Relaxed surfaces of Zr5N4 (I4/m)

Miller indices refer to the conventional cell with roughly a = 7.3 Å, c = 4.6 Å. A slab's termination, or an adsorbate's site, needn't be the most stable one. Unless it was free, the lattice is the bulk crystal's, which may come from another functional.

A (001) slab (20 N and 25 Zr atoms), relaxed in r2SCAN:
45
Lattice="7.2418 0 0 0 7.2418 0 0 0 24.2378" pbc="T T F"
N 5.053 0.741 7.434
N 0.741 2.189 7.434
N 6.501 5.053 7.434
N 2.189 6.501 7.434
Zr 0 0 7.521
Zr 2.814 1.346 7.616
Zr 5.896 2.814 7.616
Zr 1.346 4.428 7.616
Zr 4.428 5.896 7.616
Zr 5.036 0.745 9.825
N 2.906 1.441 9.818
Zr 0.745 2.205 9.825
N 5.801 2.906 9.818
Zr 3.621 3.621 9.807
N 1.441 4.336 9.818
Zr 6.497 5.036 9.825
N 4.336 5.801 9.818
Zr 2.205 6.497 9.825
Zr 0 0 12.119
N 5.046 0.741 12.119
Zr 2.832 1.37 12.119
N 0.741 2.196 12.119
Zr 5.871 2.832 12.119
Zr 1.37 4.41 12.119
N 6.501 5.046 12.119
Zr 4.41 5.871 12.119
N 2.196 6.501 12.119
Zr 5.036 0.745 14.413
N 2.906 1.441 14.42
Zr 0.745 2.205 14.413
N 5.801 2.906 14.42
Zr 3.621 3.621 14.431
N 1.441 4.336 14.42
Zr 6.497 5.036 14.413
N 4.336 5.801 14.42
Zr 2.205 6.497 14.413
Zr 2.814 1.346 16.622
Zr 5.896 2.814 16.622
Zr 1.346 4.428 16.622
Zr 4.428 5.896 16.622
Zr 0 0 16.717
N 5.053 0.741 16.804
N 0.741 2.189 16.804
N 6.501 5.053 16.804
N 2.189 6.501 16.804

A (310) slab (20 N and 25 Zr atoms), relaxed in r2SCAN:
45
Lattice="4.6189 0 0 2.3095 11.4503 0 0 0 24.3183" pbc="T T F"
N 4.619 2.278 7.485
N 4.619 6.869 7.514
N 2.309 9.16 7.542
N 4.619 11.436 7.477
Zr 2.309 11.438 7.625
Zr 2.309 2.142 7.694
Zr 4.619 4.561 7.653
Zr 2.309 6.987 7.667
Zr 4.619 9.201 7.722
N 4.619 4.568 9.832
N 2.309 6.883 9.842
Zr 4.619 6.861 9.809
N 2.309 2.293 9.851
Zr 4.619 2.322 9.855
Zr 2.309 4.607 9.917
Zr 2.309 9.108 9.927
N 4.619 9.162 9.879
Zr 4.619 11.435 9.89
Zr 2.309 2.265 12.039
N 4.619 2.295 12.144
N 2.309 4.554 12.138
Zr 4.619 4.519 12.157
Zr 2.309 6.87 12.159
N 2.309 9.187 12.18
Zr 4.619 9.221 12.161
N 4.619 11.445 12.175
Zr 4.619 0.025 12.279
Zr 4.619 2.305 14.428
Zr 2.309 4.632 14.392
N 4.619 4.578 14.44
Zr 2.309 9.133 14.401
N 2.309 6.857 14.476
Zr 4.619 6.879 14.509
N 4.619 9.173 14.486
N 2.309 11.447 14.468
Zr 4.619 11.419 14.464
Zr 4.619 0.148 16.624
Zr 4.619 4.54 16.596
Zr 2.309 2.303 16.693
Zr 2.309 6.753 16.651
Zr 4.619 9.18 16.665
N 2.309 0.012 16.834
N 4.619 2.304 16.842
N 2.309 4.58 16.776
N 4.619 6.871 16.804
